Relaxed structures from a DFT study of Al vacancy in Os2Al3 (I4/mmm)

They can include metastable forms and reference structures, such as a clean host or a free molecule. Learned potentials proposed many of the starting structures, and made any amorphous part.

A periodic cell (Al74Os50), relaxed in r2SCAN:
124
Lattice="7.7646 -7.7646 7.086 7.7646 7.7646 7.086 -7.7646 7.7646 7.086" pbc="T T T"
Os 1.551 -1.551 1.519
Os 1.533 1.551 1.476
Al -0.034 0.034 2.708
Os -2.826 2.826 2.723
Al -4.532 4.532 4.24
Al 4.643 -4.643 4.304
Al 4.657 -1.551 4.308
Al 1.53 -1.53 4.289
Al 1.516 1.563 4.311
Al 4.657 1.559 4.311
Al -1.579 4.606 4.339
Al 1.495 4.606 4.287
Al 4.657 4.648 4.305
Al -1.568 1.568 4.481
Os 3.086 -3.086 5.57
Os -0.005 0.005 5.587
Os 3.092 0.005 5.553
Os 3.088 3.104 5.561
Os -3.098 3.098 5.707
Os -0.004 3.109 5.662
Al 4.646 -4.646 7.016
Al -7.706 7.706 7.042
Al 1.554 -1.554 7.091
Al 4.639 -1.527 7.068
Al 1.56 1.547 7.101
Al 4.646 1.553 7.077
Al -4.662 4.662 7.101
Al -1.55 4.69 7.122
Al 1.565 4.678 7.103
Al 4.631 4.659 7.075
Al -4.663 7.741 7.073
Al -1.55 7.744 7.08
Al 1.525 7.74 7.067
Al -1.534 1.534 7.165
Os 3.15 -3.15 8.594
Os 6.148 -3.115 8.598
Os 9.246 -3.136 8.618
Os 0.013 -0.013 8.629
Os 3.106 0.001 8.6
Os 6.214 -0.004 8.588
Os 9.313 -0.008 8.615
Os -3.101 3.101 8.635
Os 0.01 3.114 8.639
Os 3.113 3.117 8.604
Os 6.212 3.103 8.589
Os 9.307 3.107 8.608
Os -3.107 6.222 8.608
Os 0.008 6.216 8.615
Os 6.214 6.231 8.562
Os 3.136 6.283 8.618
Os -3.103 9.317 8.589
Os 0.004 9.315 8.588
Os 3.115 9.381 8.598
Al 7.633 -4.803 9.768
Al 4.803 7.896 9.768
Al 1.599 -1.599 9.866
Al 7.742 -1.551 9.87
Al 4.65 -1.521 9.867
Al -1.544 1.544 9.894
Al 1.558 1.558 9.871
Al 4.664 1.554 9.854
Al 7.758 1.552 9.862
Al -4.664 4.664 9.868
Al -1.556 4.667 9.877
Al 1.584 4.689 9.87
Al 4.672 4.671 9.854
Al 7.75 4.666 9.861
Al -4.666 7.779 9.861
Al -1.552 7.771 9.862
Al 1.551 7.787 9.87
Al 0.04 -0.04 11.379
Al 3.102 0.011 11.393
Al 6.209 0.001 11.405
Al 9.311 -0.004 11.393
Al 12.395 -0.021 11.381
Al 0.021 3.135 11.381
Al 3.116 3.108 11.391
Al 6.206 3.108 11.397
Al 9.316 3.107 11.394
Al 0.004 6.218 11.392
Al 6.202 6.249 11.397
Al 3.159 6.27 11.373
Al -0.001 9.32 11.405
Al 3.159 9.343 11.425
Al -0.011 12.427 11.393
Os 1.595 -1.595 12.62
Os 4.647 -1.572 12.638
Os 7.752 -1.576 12.641
Os 10.846 -1.579 12.638
Os -1.539 1.539 12.641
Os 1.579 4.684 12.638
Os 4.661 4.676 12.647
Os 7.76 4.672 12.639
Os 1.576 7.777 12.641
Os 1.572 10.882 12.639
Os 10.872 1.548 12.682
Os 1.545 1.554 12.657
Os 4.659 1.552 12.664
Os 7.763 1.553 12.654
Os -1.548 4.657 12.682
Os -1.553 7.766 12.654
Os 4.656 7.769 12.748
Os -1.552 10.87 12.664
Al 12.381 -0.043 14.114
Al 0.043 3.148 14.114
Al 3.105 3.133 14.161
Al 6.212 3.119 14.163
Al 9.292 3.126 14.154
Al 0.024 6.239 14.154
Al 3.086 6.199 14.19
Al 6.218 6.205 14.187
Al 0.02 9.314 14.166
Al 3.075 9.315 14.208
Al 0.024 12.428 14.159
Os 4.647 4.652 15.69
Os 7.764 4.659 15.686
Os 4.651 7.755 15.725
Al 3.093 3.093 16.94
Al 6.211 3.1 16.94
Al 9.286 3.115 16.953
Al 3.076 6.18 16.956
Al 6.206 6.207 16.957
Al 3.098 9.32 16.963
Os 6.21 6.219 19.743

A periodic cell (Al74Os50), relaxed in r2SCAN:
124
Lattice="7.7646 -7.7646 7.086 7.7646 7.7646 7.086 -7.7646 7.7646 7.086" pbc="T T T"
Os 1.533 -1.533 1.531
Os -1.613 1.613 1.502
Os 1.551 1.555 1.515
Al -0.05 0.05 2.775
Al 4.659 -4.659 4.302
Al 1.529 -1.529 4.301
Al 4.659 -1.546 4.308
Al -1.65 1.649 4.273
Al 1.542 1.561 4.307
Al 4.659 1.554 4.318
Al -4.562 4.561 4.273
Al -1.649 4.562 4.273
Al 1.542 4.65 4.307
Al 4.659 4.658 4.318
Os -0.022 0.022 5.547
Os 3.092 -3.092 5.557
Os 3.096 0.004 5.572
Os -0.038 3.106 5.56
Os 3.099 3.106 5.573
Os -3.105 3.106 5.815
Al 7.748 -7.748 7.096
Al 4.66 -4.658 7.057
Al 1.57 -1.57 7.096
Al 7.748 -1.57 7.096
Al 4.659 -1.538 7.072
Al -1.501 1.501 7.113
Al 4.659 1.548 7.084
Al 1.536 1.553 7.081
Al -4.71 4.71 7.113
Al -1.501 4.71 7.113
Al 1.536 4.659 7.081
Al 4.659 4.663 7.084
Al -4.659 7.747 7.081
Al -1.553 7.747 7.081
Al 4.659 7.748 7.072
Os 6.152 -3.166 8.588
Os 9.316 -3.108 8.601
Os 0.02 -0.02 8.617
Os 3.108 -0.002 8.601
Os 6.21 -0.002 8.601
Os 9.298 -0.02 8.617
Os -3.105 3.106 8.624
Os 0.007 3.106 8.614
Os 3.109 3.106 8.595
Os 6.209 3.106 8.595
Os 9.311 3.106 8.615
Os -3.106 6.218 8.614
Os 0.02 6.232 8.617
Os 3.108 6.214 8.601
Os 6.21 6.214 8.601
Os -3.105 9.32 8.595
Os 0.002 9.319 8.601
Os 3.168 9.38 8.589
Al 7.752 -4.659 9.843
Al 4.659 -1.566 9.843
Al 4.659 7.777 9.843
Al 1.604 -1.604 9.861
Al 7.715 -1.603 9.861
Al -1.546 1.546 9.879
Al 1.562 1.551 9.865
Al 4.659 1.552 9.86
Al 7.756 1.551 9.865
Al -4.665 4.665 9.879
Al -1.546 4.665 9.879
Al 1.562 4.66 9.865
Al 4.659 4.659 9.86
Al 7.756 4.66 9.865
Al -4.66 7.773 9.865
Al -1.551 7.773 9.865
Al 1.605 7.816 9.861
Al 0.025 -0.025 11.387
Al 3.114 -0.011 11.393
Al 6.203 -0.011 11.393
Al 9.294 -0.024 11.387
Al 12.423 -0.007 11.394
Al 0.007 3.106 11.394
Al 3.107 3.106 11.404
Al 6.211 3.106 11.404
Al 9.311 3.106 11.394
Al 0.025 6.236 11.387
Al 3.114 6.222 11.393
Al 6.204 6.223 11.393
Al 0.011 9.325 11.393
Al 3.203 9.415 11.36
Al 0.011 12.415 11.393
Os 1.575 -1.575 12.633
Os 4.659 -1.591 12.646
Os 7.743 -1.575 12.633
Os -1.539 1.539 12.643
Os 10.857 1.539 12.643
Os -1.539 4.673 12.643
Os 1.576 7.787 12.633
Os 4.659 7.802 12.646
Os 1.591 10.87 12.646
Os 10.861 -1.557 12.658
Os 1.557 1.543 12.658
Os 4.659 1.545 12.659
Os 7.761 1.543 12.658
Os 1.557 4.669 12.658
Os 4.659 4.666 12.659
Os 7.761 4.669 12.658
Os -1.543 7.768 12.658
Os -1.545 10.87 12.659
Al 9.335 0.017 14.182
Al 0.016 3.106 14.158
Al 3.102 3.106 14.17
Al 6.216 3.106 14.17
Al 9.301 3.106 14.158
Al 3.106 6.229 14.167
Al 6.212 6.229 14.167
Al 0.017 9.317 14.167
Al 3.055 9.267 14.199
Al 0.018 12.424 14.167
Os 10.931 4.597 15.675
Os 4.659 4.656 15.681
Os 7.767 4.657 15.687
Os 4.659 7.758 15.701
Al 3.105 3.106 16.946
Al 6.213 3.106 16.946
Al 9.329 3.106 16.93
Al 3.104 6.203 16.951
Al 6.213 6.203 16.951
Al 3.1 9.311 16.965
Os 6.222 6.208 19.744

A periodic cell (Al74Os50), relaxed in r2SCAN:
124
Lattice="7.7646 -7.7646 7.086 7.7646 7.7646 7.086 -7.7646 7.7646 7.086" pbc="T T T"
Os 1.559 -1.558 1.528
Os -1.546 1.547 1.467
Os 1.566 1.55 1.517
Al -0.011 0.012 2.767
Al 1.565 -1.564 4.318
Al 4.659 -1.558 4.333
Al -1.568 1.569 4.296
Al 1.549 1.559 4.302
Al 4.659 1.559 4.313
Al -4.643 4.643 4.295
Al -1.569 4.643 4.295
Al 1.549 4.653 4.301
Al 4.659 4.654 4.313
Os 3.101 -3.099 5.617
Os -0.005 0.006 5.556
Os 3.103 0.013 5.568
Os -3.106 3.106 5.582
Os -0.008 3.106 5.563
Os 3.103 3.106 5.574
Al 1.522 -1.522 7.086
Al 4.66 -1.532 7.086
Al -1.548 1.549 7.085
Al 1.54 1.555 7.085
Al 4.659 1.551 7.086
Al -4.663 4.664 7.085
Al -1.548 4.664 7.085
Al 1.541 4.658 7.085
Al 4.659 4.661 7.086
Al -7.734 7.734 7.085
Al 1.521 7.732 7.086
Al 4.66 7.742 7.086
Al -4.657 7.752 7.085
Al -1.554 7.752 7.085
Os 3.101 -3.1 8.555
Os 6.217 -3.1 8.556
Os 9.331 -3.102 8.603
Os -0.006 0.006 8.614
Os 3.102 0.013 8.603
Os 6.216 0.013 8.603
Os 9.323 0.006 8.614
Os -3.106 3.106 8.589
Os -0.008 3.106 8.608
Os 3.102 3.106 8.597
Os 6.216 3.106 8.597
Os 9.326 3.106 8.607
Os -3.106 6.204 8.608
Os -0.006 6.206 8.615
Os 3.102 6.199 8.603
Os 6.216 6.199 8.604
Os -3.105 9.314 8.597
Os -0.013 9.314 8.603
Os 3.1 9.313 8.551
Al 4.659 -4.66 9.748
Al 7.759 -4.659 9.838
Al 4.658 -1.558 9.838
Al 4.658 7.773 9.837
Al 1.565 -1.564 9.853
Al 7.753 -1.564 9.853
Al -1.569 1.569 9.875
Al 1.548 1.559 9.869
Al 4.659 1.559 9.858
Al 7.77 1.559 9.869
Al -4.643 4.644 9.875
Al -1.569 4.643 9.876
Al 1.548 4.654 9.87
Al 4.659 4.653 9.858
Al 7.77 4.653 9.87
Al -4.653 7.76 9.869
Al -1.558 7.76 9.869
Al 1.565 7.777 9.852
Al -0.012 0.013 11.404
Al 3.111 -0.004 11.388
Al 6.206 -0.004 11.387
Al 9.329 0.012 11.404
Al 12.424 0.008 11.42
Al -0.006 3.106 11.419
Al 3.112 3.106 11.399
Al 6.207 3.106 11.399
Al 9.325 3.106 11.42
Al -0.012 6.199 11.404
Al 3.112 6.217 11.387
Al 6.206 6.217 11.387
Al 0.005 9.323 11.388
Al 3.121 9.333 11.383
Al 0.005 12.418 11.387
Al 12.421 3.104 11.509
Os 1.559 -1.558 12.642
Os 4.659 -1.561 12.649
Os 7.759 -1.559 12.642
Os 1.559 7.77 12.643
Os 4.659 7.773 12.649
Os 1.561 10.871 12.649
Os 10.867 -1.565 12.654
Os -1.547 1.549 12.704
Os 1.566 1.55 12.654
Os 4.659 1.55 12.66
Os 7.752 1.549 12.654
Os 10.864 1.546 12.706
Os -1.549 4.663 12.701
Os 1.566 4.663 12.654
Os 4.659 4.663 12.66
Os 7.752 4.663 12.654
Os -1.549 7.777 12.654
Os -1.549 10.871 12.66
Al 0.021 3.108 14.172
Al 3.105 3.106 14.172
Al 6.214 3.106 14.171
Al 9.295 3.108 14.171
Al 0.03 6.241 14.171
Al 3.108 6.224 14.171
Al 6.211 6.224 14.171
Al 0.013 9.319 14.171
Al 3.101 9.313 14.171
Al 0.012 12.423 14.172
Os 4.659 4.663 15.683
Os 7.752 4.663 15.69
Os 4.659 7.773 15.693
Al 3.112 3.106 16.944
Al 6.206 3.106 16.944
Al 9.324 3.106 16.924
Al 3.112 6.217 16.955
Al 6.206 6.218 16.956
Al 3.121 9.333 16.96
Os 6.216 6.2 19.74
